Relaxed structures from a DFT study of Zr on Mo's site beside a vacancy of Se in free-standing monolayer 2H-MoSe2

They can include metastable forms and reference structures, such as a clean host or a free molecule. Learned potentials proposed many of the starting structures, and made any amorphous part.

A slab (Mo35Se71Zr, charge +1, net moment 5 μB), relaxed in r2SCAN+rVV10:
107
Lattice="19.822 0 0 -9.911 17.1663 0 0 0 19" pbc="T T F"
Se 3.381 1.874 7.789
Se 16.441 1.874 7.791
Se -0.001 2.038 7.82
Se -1.682 4.879 7.758
Se 1.681 4.88 7.758
Se 6.636 1.91 7.885
Se 9.911 1.911 7.899
Se 13.187 1.91 7.887
Se 4.978 4.782 7.871
Se 8.269 4.774 7.902
Se 11.553 4.774 7.903
Se 14.844 4.782 7.872
Se 6.617 7.639 7.904
Se 9.911 7.635 7.915
Se 13.205 7.639 7.904
Se -3.324 7.662 7.878
Se 0 7.676 7.863
Se 3.323 7.663 7.877
Se -4.956 10.492 7.908
Se -1.653 10.505 7.894
Se 1.653 10.505 7.894
Se 4.956 10.493 7.908
Se 8.263 10.49 7.924
Se 11.559 10.49 7.924
Se -6.585 13.32 7.907
Se -3.293 13.343 7.907
Se 3.293 13.343 7.907
Se 6.585 13.321 7.908
Se 0 13.352 7.901
Se 9.911 13.355 7.935
Se -8.191 16.157 7.875
Se -4.9 16.186 7.88
Se -1.635 16.208 7.897
Se 1.635 16.208 7.897
Se 4.9 16.187 7.882
Se 8.191 16.157 7.876
Mo 1.772 2.965 9.348
Mo 18.049 2.967 9.35
Mo 6.627 0.001 9.548
Mo 13.194 0.001 9.55
Zr 0 0.075 9.549
Mo 4.951 2.857 9.515
Mo 14.872 2.857 9.517
Mo -3.302 5.735 9.507
Mo -0.001 5.733 9.474
Mo 3.301 5.735 9.506
Mo -1.656 8.59 9.538
Mo 1.656 8.59 9.538
Mo -6.536 17.158 9.522
Mo 6.537 17.159 9.524
Mo 9.911 0.006 9.561
Mo 8.265 2.863 9.558
Mo 11.557 2.864 9.559
Mo 6.609 5.725 9.552
Mo 9.911 5.727 9.568
Mo 13.213 5.725 9.553
Mo -4.959 8.586 9.561
Mo 4.958 8.586 9.56
Mo 8.258 8.581 9.576
Mo 11.563 8.581 9.576
Mo -6.599 11.434 9.578
Mo -3.299 11.439 9.566
Mo 0 11.446 9.559
Mo 3.298 11.439 9.566
Mo 6.599 11.434 9.578
Mo 9.911 11.447 9.586
Mo -8.211 14.266 9.579
Mo -4.942 14.3 9.564
Mo -1.644 14.305 9.563
Mo 1.644 14.305 9.563
Mo 4.942 14.3 9.565
Mo 8.211 14.266 9.579
Se 3.225 1.917 11.139
Se 16.597 1.918 11.141
Se -1.625 4.727 11.129
Se 1.625 4.726 11.126
Se 6.59 1.918 11.199
Se 9.911 1.912 11.223
Se 13.231 1.918 11.2
Se 4.935 4.764 11.178
Se 8.254 4.769 11.219
Se 11.567 4.769 11.22
Se 14.887 4.764 11.18
Se -3.295 7.614 11.197
Se 0 7.61 11.173
Se 3.294 7.614 11.197
Se 6.6 7.621 11.224
Se 9.911 7.626 11.234
Se 13.221 7.622 11.225
Se -4.943 10.479 11.231
Se -1.646 10.479 11.217
Se 1.645 10.479 11.217
Se 4.943 10.479 11.231
Se 8.256 10.484 11.239
Se 11.566 10.485 11.239
Se -6.573 13.331 11.241
Se -3.291 13.347 11.224
Se 0 13.348 11.224
Se 3.291 13.347 11.224
Se 6.574 13.331 11.242
Se 9.911 13.365 11.23
Se -8.172 16.208 11.235
Se -4.92 16.218 11.21
Se -1.645 16.217 11.219
Se 1.645 16.217 11.22
Se 4.92 16.218 11.212
Se 8.173 16.208 11.236

A slab (Mo35Se71Zr, charge +1, net moment 3 μB), relaxed in HSE06:
107
Lattice="19.6876 0 0 -9.8438 17.05 0 0 0 19" pbc="T T F"
Se 3.317 1.919 7.846
Se 16.374 1.892 7.835
Se 0.001 2.02 7.783
Se -1.68 4.82 7.77
Se 1.692 4.777 7.811
Se -8.128 16.03 7.832
Se 6.579 1.906 7.906
Se 9.841 1.904 7.918
Se 13.109 1.906 7.901
Se 4.941 4.75 7.903
Se 8.211 4.744 7.921
Se 11.479 4.743 7.921
Se 14.75 4.75 7.892
Se -3.296 7.599 7.894
Se 0.005 7.599 7.878
Se 3.298 7.595 7.891
Se 6.572 7.581 7.917
Se 9.845 7.579 7.929
Se 13.118 7.583 7.916
Se -4.918 10.415 7.917
Se -1.641 10.428 7.899
Se 1.641 10.426 7.899
Se 4.919 10.41 7.914
Se 8.205 10.412 7.924
Se 11.486 10.412 7.923
Se -6.525 13.224 7.896
Se 6.524 13.218 7.889
Se -3.271 13.26 7.91
Se -0.003 13.263 7.907
Se 3.266 13.253 7.909
Se 9.845 13.259 7.934
Se 8.115 16.036 7.85
Se -4.891 16.105 7.9
Se -1.631 16.106 7.906
Se 1.622 16.105 7.906
Se 4.861 16.082 7.875
Mo 1.659 2.912 9.43
Mo -1.653 2.98 9.386
Mo 3.299 0.037 9.516
Mo 13.112 0.004 9.549
Zr 0.033 0.053 9.489
Mo 4.92 2.85 9.544
Mo 14.779 2.851 9.529
Mo -3.27 5.687 9.527
Mo -0.001 5.651 9.478
Mo 3.279 5.7 9.537
Mo -1.642 8.526 9.539
Mo 1.649 8.524 9.54
Mo 6.487 17.038 9.509
Mo 6.579 0.008 9.555
Mo 9.842 0.006 9.565
Mo 11.486 2.846 9.567
Mo 8.204 2.851 9.57
Mo 6.568 5.69 9.568
Mo 9.846 5.687 9.578
Mo 13.13 5.689 9.564
Mo 4.922 8.52 9.564
Mo 8.201 8.526 9.578
Mo 11.489 8.525 9.578
Mo 14.766 8.521 9.565
Mo -6.555 11.357 9.572
Mo -3.274 11.365 9.563
Mo 0 11.364 9.555
Mo 3.275 11.361 9.561
Mo 6.552 11.357 9.569
Mo 9.847 11.359 9.574
Mo -8.128 14.164 9.558
Mo -4.915 14.205 9.558
Mo -1.636 14.213 9.561
Mo 1.633 14.211 9.56
Mo 4.913 14.206 9.553
Mo 8.126 14.153 9.554
Se 3.203 1.925 11.147
Se 16.513 1.908 11.111
Se 1.614 4.707 11.148
Se 6.551 1.901 11.209
Se 9.845 1.9 11.22
Se 13.149 1.904 11.199
Se -1.601 4.71 11.158
Se 4.911 4.741 11.198
Se 8.202 4.74 11.226
Se 11.493 4.738 11.222
Se 14.788 4.734 11.192
Se 0.003 7.54 11.16
Se -3.267 7.567 11.196
Se 3.271 7.574 11.204
Se 6.558 7.577 11.225
Se 9.845 7.578 11.23
Se 13.133 7.575 11.225
Se -4.909 10.411 11.218
Se -1.633 10.408 11.206
Se 1.634 10.408 11.205
Se 4.91 10.409 11.217
Se 8.201 10.42 11.226
Se 11.489 10.418 11.229
Se -6.525 13.242 11.23
Se 6.525 13.239 11.23
Se -3.274 13.264 11.212
Se -0.001 13.258 11.211
Se 3.272 13.259 11.208
Se 9.844 13.279 11.191
Se -8.138 16.089 11.219
Se -4.922 16.128 11.187
Se -1.64 16.107 11.215
Se 1.636 16.107 11.211
Se 4.895 16.109 11.2
Se 8.125 16.092 11.192

A slab (Mo35Se71Zr, charge +1, net moment 5 μB), relaxed in HSE06:
107
Lattice="19.6876 0 0 -9.8438 17.05 0 0 0 19" pbc="T T F"
Se 3.361 1.859 7.802
Se 16.326 1.859 7.802
Se 0 2.025 7.817
Se -1.672 4.856 7.756
Se 1.673 4.856 7.756
Se 6.593 1.896 7.893
Se 9.844 1.897 7.907
Se 13.094 1.896 7.893
Se 8.213 4.741 7.911
Se 11.474 4.741 7.911
Se 4.945 4.752 7.878
Se 14.742 4.752 7.878
Se -3.3 7.614 7.886
Se 0 7.624 7.874
Se 3.3 7.614 7.886
Se 6.573 7.587 7.912
Se 9.844 7.582 7.925
Se 13.115 7.586 7.912
Se -4.922 10.419 7.919
Se -1.641 10.435 7.904
Se 1.641 10.435 7.904
Se 4.922 10.419 7.92
Se 8.205 10.416 7.932
Se 11.482 10.416 7.932
Se -6.532 13.223 7.907
Se 6.531 13.223 7.907
Se -3.268 13.252 7.918
Se 0 13.261 7.912
Se 3.268 13.252 7.918
Se 9.844 13.261 7.95
Se -8.124 16.037 7.877
Se 8.125 16.037 7.876
Se -4.861 16.072 7.885
Se -1.623 16.098 7.906
Se 1.622 16.098 7.906
Se 4.861 16.072 7.885
Mo 1.754 2.966 9.345
Mo 17.934 2.966 9.346
Zr -0.001 0.061 9.538
Mo 4.922 2.842 9.514
Mo 14.766 2.843 9.514
Mo -3.28 5.699 9.506
Mo 0 5.689 9.474
Mo 3.28 5.699 9.506
Mo -1.645 8.534 9.54
Mo 1.645 8.533 9.54
Mo -6.477 17.038 9.524
Mo 6.478 17.038 9.523
Mo 9.844 0.006 9.563
Mo 8.209 2.843 9.559
Mo 11.478 2.843 9.559
Mo 6.564 5.687 9.553
Mo 9.844 5.686 9.569
Mo 13.123 5.687 9.553
Mo 4.926 8.525 9.563
Mo 8.201 8.522 9.578
Mo 11.486 8.522 9.578
Mo 14.762 8.525 9.563
Mo -6.554 11.358 9.58
Mo -3.275 11.361 9.569
Mo 0 11.368 9.563
Mo 3.275 11.361 9.569
Mo 6.554 11.358 9.58
Mo 9.844 11.36 9.587
Mo -8.133 14.155 9.577
Mo -4.911 14.201 9.566
Mo -1.632 14.209 9.567
Mo 1.632 14.209 9.566
Mo 4.911 14.201 9.566
Mo 8.133 14.155 9.577
Mo -3.262 17.048 9.55
Mo 3.262 17.048 9.55
Se 3.205 1.906 11.125
Se 16.482 1.906 11.125
Se -1.618 4.701 11.126
Se 1.618 4.701 11.126
Se 6.546 1.906 11.193
Se 9.844 1.899 11.217
Se 13.141 1.906 11.193
Se 4.9 4.733 11.172
Se 8.198 4.736 11.213
Se 11.49 4.736 11.213
Se 14.787 4.733 11.172
Se -3.272 7.563 11.191
Se 0 7.555 11.165
Se 3.272 7.563 11.192
Se 6.556 7.568 11.22
Se 9.844 7.572 11.228
Se 13.132 7.568 11.22
Se -4.909 10.406 11.225
Se -1.634 10.408 11.213
Se 1.634 10.407 11.213
Se 4.909 10.406 11.225
Se 8.199 10.411 11.235
Se 11.488 10.411 11.235
Se -6.522 13.236 11.244
Se 6.522 13.236 11.244
Se -3.268 13.257 11.219
Se 0 13.258 11.22
Se 3.268 13.257 11.219
Se 9.844 13.274 11.214
Se -8.11 16.09 11.225
Se -4.884 16.105 11.209
Se -1.633 16.108 11.215
Se 1.633 16.108 11.215
Se 4.884 16.106 11.209
Se 8.109 16.089 11.226

A slab (Mo35Se71Zr, charge +1, net moment 1 μB), relaxed in HSE06:
107
Lattice="19.6876 0 0 -9.8438 17.05 0 0 0 19" pbc="T T F"
Se 16.377 1.892 7.833
Se 0.003 2.018 7.786
Se -1.678 4.82 7.77
Se 1.692 4.774 7.814
Se -8.129 16.032 7.835
Se 3.315 1.919 7.852
Se 6.576 1.907 7.908
Se 9.84 1.904 7.915
Se 13.109 1.904 7.897
Se 4.94 4.748 7.905
Se 8.209 4.743 7.919
Se 11.479 4.743 7.916
Se 14.751 4.75 7.888
Se -3.295 7.599 7.89
Se 0.006 7.598 7.877
Se 3.298 7.593 7.892
Se 6.571 7.579 7.916
Se 9.844 7.579 7.924
Se 13.118 7.582 7.911
Se -4.919 10.415 7.913
Se -1.641 10.428 7.896
Se 1.64 10.425 7.897
Se 4.919 10.409 7.912
Se 8.205 10.412 7.92
Se 11.485 10.412 7.92
Se -6.526 13.225 7.894
Se 6.525 13.218 7.886
Se -3.273 13.262 7.909
Se -0.004 13.263 7.905
Se 3.266 13.252 7.906
Se 9.847 13.259 7.933
Se 8.121 16.039 7.852
Se -4.894 16.108 7.902
Se -1.634 16.107 7.905
Se 1.621 16.105 7.902
Se 4.862 16.081 7.873
Mo 1.658 2.911 9.437
Mo -1.653 2.979 9.386
Mo 3.299 0.037 9.522
Mo 13.111 0.003 9.545
Zr 0.036 0.053 9.497
Mo 14.78 2.85 9.525
Mo 4.919 2.85 9.549
Mo -3.271 5.687 9.524
Mo 0 5.652 9.479
Mo 3.279 5.7 9.54
Mo -1.642 8.525 9.537
Mo 1.648 8.525 9.54
Mo 6.486 17.036 9.507
Mo 6.578 0.007 9.556
Mo 9.841 0.006 9.562
Mo 11.487 2.845 9.563
Mo 8.204 2.851 9.569
Mo 6.568 5.69 9.568
Mo 9.846 5.686 9.573
Mo 13.13 5.688 9.559
Mo 4.922 8.519 9.563
Mo 8.202 8.525 9.574
Mo 11.489 8.524 9.573
Mo 14.765 8.521 9.56
Mo -6.556 11.357 9.568
Mo -3.274 11.364 9.559
Mo -0.001 11.364 9.553
Mo 3.275 11.36 9.558
Mo 6.553 11.356 9.567
Mo 9.846 11.358 9.572
Mo -8.128 14.161 9.559
Mo -4.918 14.206 9.557
Mo -1.637 14.213 9.559
Mo 1.633 14.21 9.557
Mo 4.913 14.204 9.55
Mo 8.125 14.152 9.553
Se 16.512 1.907 11.111
Se 3.203 1.925 11.153
Se 6.552 1.901 11.21
Se 9.846 1.899 11.217
Se 13.149 1.903 11.195
Se -1.602 4.71 11.157
Se 1.613 4.708 11.152
Se 4.912 4.743 11.2
Se 8.203 4.74 11.224
Se 11.493 4.737 11.217
Se 14.787 4.733 11.188
Se 0.003 7.542 11.16
Se -3.268 7.567 11.193
Se 3.271 7.575 11.205
Se 6.559 7.577 11.223
Se 9.846 7.578 11.225
Se 13.133 7.573 11.22
Se -4.909 10.41 11.214
Se -1.634 10.408 11.203
Se 1.634 10.409 11.204
Se 4.91 10.41 11.215
Se 8.2 10.418 11.224
Se 11.488 10.416 11.225
Se -6.525 13.239 11.23
Se 6.524 13.238 11.228
Se -3.274 13.263 11.21
Se -0.001 13.258 11.208
Se 3.271 13.259 11.206
Se 9.844 13.278 11.19
Se -8.137 16.084 11.225
Se -4.921 16.127 11.191
Se -1.639 16.107 11.214
Se 1.636 16.107 11.208
Se 4.894 16.108 11.197
Se 8.125 16.091 11.193

A slab (Mo35Se71Zr, net moment 2 μB), relaxed in HSE06:
107
Lattice="19.6876 0 0 -9.8438 17.05 0 0 0 19" pbc="T T F"
Se 3.312 1.915 7.847
Se 16.374 1.916 7.842
Se 0 2.003 7.766
Se -1.682 4.774 7.816
Se 1.684 4.774 7.817
Se -8.128 16.034 7.843
Se 8.13 16.034 7.841
Se 6.575 1.905 7.913
Se 9.843 1.903 7.927
Se 13.111 1.905 7.911
Se 4.937 4.748 7.91
Se 8.208 4.743 7.928
Se 11.479 4.744 7.928
Se 14.751 4.749 7.908
Se -3.293 7.591 7.9
Se 0 7.589 7.887
Se 3.293 7.591 7.901
Se 6.569 7.582 7.926
Se 9.844 7.581 7.936
Se 13.119 7.582 7.925
Se -4.916 10.411 7.923
Se -1.64 10.423 7.906
Se 1.64 10.423 7.906
Se 4.917 10.411 7.922
Se 8.204 10.416 7.929
Se 11.484 10.416 7.929
Se -6.521 13.223 7.897
Se 6.521 13.223 7.896
Se -3.268 13.257 7.914
Se -0.001 13.261 7.914
Se 3.267 13.257 7.913
Se 9.844 13.269 7.945
Se -4.888 16.102 7.901
Se -1.629 16.105 7.911
Se 1.627 16.104 7.91
Se 4.887 16.1 7.898
Mo -1.648 2.898 9.421
Mo 1.647 2.899 9.424
Mo 3.305 0.033 9.516
Mo 16.382 0.033 9.512
Zr 0.001 0.074 9.49
Mo 4.913 2.848 9.548
Mo 14.774 2.848 9.544
Mo 0 5.648 9.49
Mo -3.274 5.694 9.541
Mo 3.274 5.694 9.542
Mo -1.643 8.521 9.547
Mo 1.644 8.522 9.548
Mo 6.58 0.004 9.559
Mo 9.844 0.001 9.57
Mo 13.107 0.004 9.556
Mo 8.2 2.849 9.576
Mo 11.487 2.849 9.574
Mo 6.564 5.689 9.574
Mo 9.844 5.686 9.584
Mo 13.123 5.689 9.573
Mo -4.918 8.519 9.571
Mo 4.918 8.52 9.571
Mo 8.2 8.528 9.583
Mo 11.488 8.528 9.583
Mo -6.553 11.357 9.575
Mo -3.272 11.363 9.567
Mo 0 11.362 9.56
Mo 3.272 11.364 9.566
Mo 6.553 11.358 9.575
Mo 9.844 11.363 9.579
Mo -8.118 14.169 9.56
Mo -4.912 14.201 9.56
Mo -1.636 14.212 9.565
Mo 1.635 14.211 9.564
Mo 4.911 14.202 9.558
Mo 8.118 14.168 9.558
Se 3.19 1.918 11.148
Se 16.495 1.917 11.144
Se 6.544 1.899 11.211
Se 9.844 1.897 11.222
Se 13.143 1.899 11.208
Se -1.606 4.69 11.15
Se 1.607 4.692 11.151
Se 4.905 4.736 11.203
Se 8.198 4.738 11.23
Se 11.49 4.738 11.229
Se 14.783 4.736 11.201
Se 0 7.534 11.169
Se -3.266 7.567 11.208
Se 3.267 7.569 11.209
Se 6.555 7.577 11.229
Se 9.844 7.58 11.233
Se 13.133 7.577 11.229
Se -4.907 10.411 11.221
Se -1.633 10.406 11.21
Se 1.633 10.407 11.21
Se 4.908 10.412 11.221
Se 8.2 10.424 11.231
Se 11.488 10.423 11.232
Se -6.522 13.243 11.234
Se 6.522 13.244 11.233
Se -3.272 13.263 11.215
Se 0 13.257 11.213
Se 3.272 13.263 11.214
Se 9.843 13.291 11.188
Se -8.14 16.094 11.211
Se -4.921 16.125 11.189
Se -1.639 16.105 11.219
Se 1.64 16.105 11.218
Se 4.922 16.126 11.186
Se 8.138 16.095 11.208

A slab (Mo35Se71Zr), relaxed in HSE06:
107
Lattice="19.6876 0 0 -9.8438 17.05 0 0 0 19" pbc="T T F"
Se 0 1.967 7.699
Se 3.294 1.92 7.907
Se 16.394 1.919 7.908
Se -1.667 4.756 7.856
Se 1.668 4.756 7.856
Se -3.291 7.585 7.943
Se 0 7.604 7.916
Se 3.291 7.586 7.943
Se 6.572 1.903 7.976
Se 9.844 1.905 7.992
Se 13.116 1.903 7.976
Se 4.938 4.743 7.959
Se 8.209 4.739 7.986
Se 11.479 4.739 7.986
Se 14.751 4.743 7.959
Se 6.57 7.579 7.978
Se 9.844 7.579 7.994
Se 13.118 7.579 7.978
Se -4.919 10.413 7.977
Se -1.642 10.431 7.952
Se 1.642 10.432 7.952
Se 4.919 10.413 7.977
Se 8.21 10.423 7.988
Se 11.479 10.423 7.988
Se -6.52 13.229 7.961
Se 6.52 13.228 7.961
Se -3.268 13.265 7.971
Se 0 13.27 7.97
Se 3.268 13.265 7.972
Se 9.844 13.299 8.016
Se -8.142 16.064 7.97
Se -4.887 16.109 7.97
Se -1.628 16.11 7.973
Se 1.627 16.11 7.973
Se 4.887 16.109 7.97
Se 8.141 16.063 7.969
Mo -1.581 2.866 9.457
Mo 1.58 2.866 9.457
Mo 0 5.665 9.515
Mo 3.308 0.04 9.591
Mo 6.584 0.006 9.625
Mo 9.844 0.002 9.634
Mo 13.103 0.005 9.625
Mo 16.38 0.039 9.591
Zr -0.001 0.24 9.627
Mo 8.197 2.85 9.638
Mo 11.491 2.849 9.638
Mo 4.903 2.852 9.602
Mo 14.785 2.851 9.602
Mo -3.269 5.682 9.578
Mo 3.269 5.682 9.578
Mo 6.562 5.688 9.627
Mo 9.844 5.685 9.642
Mo 13.126 5.687 9.627
Mo -4.915 8.515 9.619
Mo -1.641 8.525 9.586
Mo 1.641 8.525 9.586
Mo 4.916 8.515 9.619
Mo 8.199 8.53 9.639
Mo 11.489 8.53 9.639
Mo -6.557 11.36 9.633
Mo -3.271 11.367 9.618
Mo 0 11.366 9.609
Mo 3.271 11.367 9.618
Mo 6.558 11.36 9.633
Mo 9.844 11.376 9.643
Mo -8.099 14.179 9.638
Mo -4.91 14.201 9.624
Mo -1.635 14.216 9.624
Mo 1.635 14.216 9.624
Mo 4.91 14.201 9.624
Mo 8.1 14.178 9.638
Se 3.149 1.94 11.198
Se 16.538 1.939 11.199
Se -1.574 4.673 11.18
Se 1.575 4.673 11.18
Se 0 7.536 11.205
Se -3.255 7.555 11.248
Se 3.255 7.555 11.248
Se 6.534 1.905 11.273
Se 9.844 1.901 11.285
Se 13.154 1.904 11.273
Se 4.892 4.739 11.254
Se 8.194 4.741 11.288
Se 11.494 4.74 11.288
Se 14.796 4.739 11.254
Se 6.55 7.575 11.281
Se 9.844 7.58 11.288
Se 13.139 7.575 11.281
Se -4.903 10.404 11.271
Se -1.631 10.403 11.257
Se 1.631 10.403 11.257
Se 4.903 10.404 11.271
Se 8.201 10.423 11.29
Se 11.487 10.423 11.29
Se -6.506 13.232 11.301
Se 6.506 13.231 11.301
Se -3.267 13.26 11.274
Se 0 13.255 11.269
Se 3.267 13.26 11.274
Se 9.844 13.304 11.258
Se -8.13 16.094 11.265
Se -4.91 16.127 11.259
Se -1.636 16.105 11.284
Se 1.636 16.105 11.284
Se 4.91 16.126 11.259
Se 8.129 16.094 11.265

A slab (Mo35Se71Zr, net moment 4 μB), relaxed in HSE06:
107
Lattice="19.6876 0 0 -9.8438 17.05 0 0 0 19" pbc="T T F"
Se 3.355 1.858 7.811
Se 16.333 1.858 7.811
Se 0 2.009 7.831
Se -1.671 4.857 7.762
Se 1.671 4.858 7.762
Se -8.118 16.041 7.847
Se 8.118 16.041 7.847
Se 6.592 1.894 7.893
Se 9.844 1.895 7.911
Se 13.095 1.894 7.893
Se 8.212 4.741 7.913
Se 11.476 4.741 7.912
Se 14.746 4.75 7.882
Se 4.942 4.75 7.883
Se -3.299 7.617 7.888
Se 0 7.624 7.879
Se 3.299 7.617 7.888
Se 6.571 7.588 7.916
Se 9.844 7.582 7.925
Se 13.116 7.588 7.916
Se -4.92 10.422 7.919
Se -1.641 10.436 7.909
Se 1.641 10.436 7.909
Se 4.92 10.422 7.919
Se 8.203 10.417 7.932
Se 11.484 10.417 7.932
Se -6.551 13.234 7.924
Se 6.551 13.234 7.925
Se 9.843 13.249 7.928
Se -3.27 13.251 7.918
Se 0 13.26 7.917
Se 3.27 13.251 7.918
Se -4.861 16.069 7.888
Se -1.624 16.095 7.911
Se 1.624 16.095 7.911
Se 4.861 16.069 7.889
Mo 1.741 2.967 9.351
Mo 17.947 2.968 9.351
Mo 4.926 2.837 9.515
Mo 14.762 2.837 9.515
Mo -3.279 5.705 9.509
Mo 0 5.69 9.478
Mo 3.279 5.705 9.509
Mo -1.646 8.536 9.544
Mo 1.645 8.535 9.544
Mo -6.486 17.025 9.521
Mo 6.486 17.025 9.522
Zr 9.843 17.039 9.523
Mo 6.581 0.001 9.552
Mo 9.844 0.003 9.565
Mo 13.106 0.001 9.552
Mo 8.207 2.843 9.56
Mo 11.481 2.843 9.56
Mo 6.563 5.686 9.554
Mo 9.844 5.685 9.569
Mo 13.124 5.687 9.554
Mo -4.923 8.529 9.564
Mo 4.923 8.529 9.564
Mo 8.204 8.522 9.577
Mo 11.483 8.522 9.577
Mo -6.55 11.352 9.579
Mo -3.277 11.363 9.571
Mo 0 11.368 9.567
Mo 3.277 11.363 9.572
Mo 6.55 11.352 9.579
Mo 9.844 11.364 9.583
Mo -4.904 14.202 9.566
Mo -1.635 14.206 9.569
Mo 1.634 14.206 9.57
Mo 4.904 14.201 9.566
Mo 8.193 14.178 9.57
Mo 11.495 14.178 9.57
Se 3.206 1.902 11.118
Se 16.481 1.902 11.119
Se -1.619 4.705 11.129
Se 1.619 4.705 11.129
Se 6.546 1.904 11.195
Se 9.844 1.899 11.215
Se 13.142 1.904 11.195
Se 4.899 4.731 11.17
Se 8.196 4.736 11.212
Se 11.491 4.736 11.212
Se 14.788 4.731 11.17
Se -3.273 7.566 11.194
Se 0 7.556 11.167
Se 3.273 7.566 11.195
Se 6.556 7.57 11.217
Se 9.844 7.573 11.228
Se 13.131 7.57 11.217
Se -4.911 10.409 11.227
Se -1.636 10.409 11.215
Se 1.635 10.409 11.215
Se 4.911 10.409 11.228
Se 8.199 10.414 11.23
Se 11.488 10.414 11.23
Se -6.548 13.249 11.221
Se 6.548 13.249 11.221
Se -3.273 13.256 11.223
Se 0 13.258 11.222
Se 3.272 13.256 11.223
Se 9.844 13.265 11.225
Se -8.115 16.096 11.238
Se -4.888 16.103 11.207
Se -1.636 16.106 11.215
Se 1.635 16.106 11.215
Se 4.887 16.103 11.207
Se 8.115 16.095 11.238

A slab (Mo35Se71Zr), relaxed in HSE06:
107
Lattice="19.6876 0 0 -9.8438 17.05 0 0 0 19" pbc="T T F"
Se 3.312 1.914 7.848
Se 16.374 1.915 7.843
Se 0.001 2 7.764
Se -1.682 4.773 7.814
Se 1.683 4.771 7.816
Se -8.131 16.036 7.845
Se 8.133 16.036 7.844
Se 6.575 1.904 7.913
Se 9.843 1.903 7.927
Se 13.111 1.904 7.911
Se 4.937 4.747 7.909
Se 8.208 4.742 7.928
Se 11.478 4.743 7.927
Se 14.75 4.748 7.907
Se -3.293 7.591 7.898
Se 0 7.589 7.884
Se 3.293 7.59 7.899
Se 6.569 7.581 7.924
Se 9.843 7.58 7.935
Se 13.118 7.581 7.924
Se -4.917 10.411 7.921
Se -1.64 10.423 7.905
Se 1.64 10.423 7.905
Se 4.917 10.411 7.921
Se 8.204 10.417 7.929
Se 11.484 10.416 7.929
Se -6.522 13.223 7.896
Se 6.522 13.224 7.895
Se -3.269 13.258 7.913
Se 0 13.262 7.913
Se 3.268 13.258 7.913
Se 9.844 13.269 7.947
Se -4.89 16.102 7.903
Se -1.629 16.105 7.911
Se 1.628 16.104 7.91
Se 4.889 16.101 7.9
Mo -1.648 2.897 9.42
Mo 1.647 2.897 9.425
Mo 3.304 0.034 9.519
Mo 16.383 0.034 9.514
Zr 0.001 0.074 9.497
Mo 4.913 2.848 9.548
Mo 14.774 2.848 9.544
Mo 0 5.647 9.487
Mo -3.274 5.693 9.539
Mo 3.274 5.693 9.541
Mo -1.643 8.521 9.545
Mo 1.643 8.521 9.545
Mo 6.58 0.003 9.559
Mo 9.844 0.001 9.57
Mo 13.108 0.003 9.557
Mo 8.2 2.849 9.576
Mo 11.486 2.849 9.575
Mo 6.564 5.689 9.573
Mo 9.843 5.686 9.583
Mo 13.123 5.689 9.572
Mo -4.918 8.518 9.569
Mo 4.918 8.519 9.569
Mo 8.199 8.528 9.582
Mo 11.488 8.528 9.582
Mo -6.553 11.358 9.574
Mo -3.272 11.363 9.565
Mo 0 11.362 9.559
Mo 3.272 11.363 9.565
Mo 6.553 11.359 9.574
Mo 9.844 11.362 9.579
Mo -8.115 14.167 9.561
Mo -4.913 14.201 9.56
Mo -1.636 14.211 9.565
Mo 1.635 14.211 9.564
Mo 4.913 14.201 9.559
Mo 8.116 14.167 9.56
Se 3.191 1.918 11.149
Se 16.495 1.918 11.145
Se -1.606 4.69 11.148
Se 6.544 1.898 11.211
Se 9.844 1.897 11.222
Se 13.143 1.899 11.209
Se 1.606 4.692 11.15
Se 4.904 4.737 11.202
Se 8.198 4.738 11.23
Se 11.49 4.738 11.229
Se 14.783 4.736 11.201
Se 0 7.534 11.167
Se -3.266 7.567 11.206
Se 3.266 7.568 11.207
Se 6.555 7.577 11.228
Se 9.844 7.58 11.232
Se 13.133 7.576 11.227
Se -4.907 10.41 11.22
Se -1.633 10.405 11.208
Se 1.633 10.406 11.209
Se 4.907 10.411 11.22
Se 8.2 10.423 11.231
Se 11.488 10.423 11.231
Se -6.521 13.242 11.236
Se 6.522 13.243 11.235
Se -3.272 13.262 11.214
Se 0 13.256 11.212
Se 3.272 13.262 11.214
Se 9.844 13.29 11.188
Se -8.141 16.092 11.214
Se -4.922 16.124 11.191
Se -1.639 16.104 11.219
Se 1.64 16.104 11.218
Se 4.923 16.125 11.188
Se 8.14 16.093 11.212
